Relaxed surfaces of F4Ag2Li3 (P-3m1)

Miller indices refer to the conventional cell with roughly a = 2.9 Å, c = 25.4 Å. A slab's termination, or an adsorbate's site, needn't be the most stable one. Unless it was free, the lattice is the bulk crystal's, which may come from another functional.

A (01-16) slab (20 Ag, 40 F and 30 Li atoms), relaxed in r2SCAN:
90
Lattice="2.8943 0 0 0 29.5324 0 0 0 24.7205" pbc="T T F"
F 0 5.047 7.302
Ag 1.447 3.045 7.381
Li 1.447 6.465 7.596
Ag 0 0.631 7.667
F 0 7.876 7.688
F 1.447 28.222 7.689
Li 1.447 9.286 7.906
F 0 10.697 7.969
Ag 0 26.274 7.991
Li 1.447 12.094 8.157
F 0 13.509 8.205
Li 1.447 14.906 8.372
F 0 16.325 8.407
Ag 1.447 23.876 8.411
Li 1.447 17.722 8.562
F 0 19.146 8.585
Li 1.447 20.536 8.723
F 0 21.951 8.65
F 1.447 6.326 9.516
Ag 0 4.331 9.647
Li 0 7.704 9.695
F 1.447 9.124 9.836
Ag 1.447 1.914 9.929
Li 0 10.526 9.965
F 1.447 11.943 10.09
F 0 29.49 10.134
Li 0 13.348 10.193
Ag 1.447 27.569 10.212
F 1.447 14.769 10.305
Li 0 16.184 10.392
F 1.447 17.604 10.493
Li 0 19.024 10.577
Ag 0 25.182 10.59
F 1.447 20.446 10.657
Li 0 21.88 10.754
F 1.447 23.215 10.913
F 0 7.587 11.666
Li 1.447 8.954 11.837
Ag 1.447 5.617 11.918
F 0 10.383 11.949
Li 1.447 11.776 12.065
Ag 0 3.22 12.194
F 0 13.202 12.17
Li 1.447 14.621 12.262
F 1.447 1.276 12.36
F 0 16.043 12.36
Li 1.447 17.465 12.458
Ag 0 28.866 12.527
F 0 18.883 12.551
Li 1.447 20.309 12.656
F 0 21.702 12.772
Ag 1.447 26.469 12.802
Li 1.447 23.131 12.883
F 0 24.498 13.055
F 1.447 8.871 13.807
Li 0 10.205 13.966
Ag 0 6.904 14.13
F 1.447 11.639 14.063
Li 0 13.062 14.143
F 1.447 14.481 14.227
Li 0 15.901 14.329
F 1.447 17.317 14.416
Ag 1.447 4.516 14.509
Li 0 18.737 14.528
F 0 2.595 14.586
F 1.447 20.143 14.63
Ag 1.447 0.639 14.792
Li 0 21.56 14.755
F 1.447 22.962 14.885
Li 0 24.381 15.026
Ag 0 27.754 15.073
F 1.447 25.759 15.204
Li 1.447 11.549 15.997
F 0 10.135 16.07
F 0 12.94 16.135
Li 1.447 14.363 16.158
Ag 1.447 8.21 16.31
F 0 15.761 16.313
Li 1.447 17.179 16.348
F 0 18.576 16.515
Li 1.447 19.991 16.564
Ag 0 5.811 16.73
F 0 21.388 16.751
Li 1.447 22.799 16.815
F 1.447 3.863 17.031
F 0 24.21 17.033
Ag 0 1.922 17.053
Li 1.447 25.62 17.125
Ag 1.447 29.04 17.34
F 0 27.038 17.419
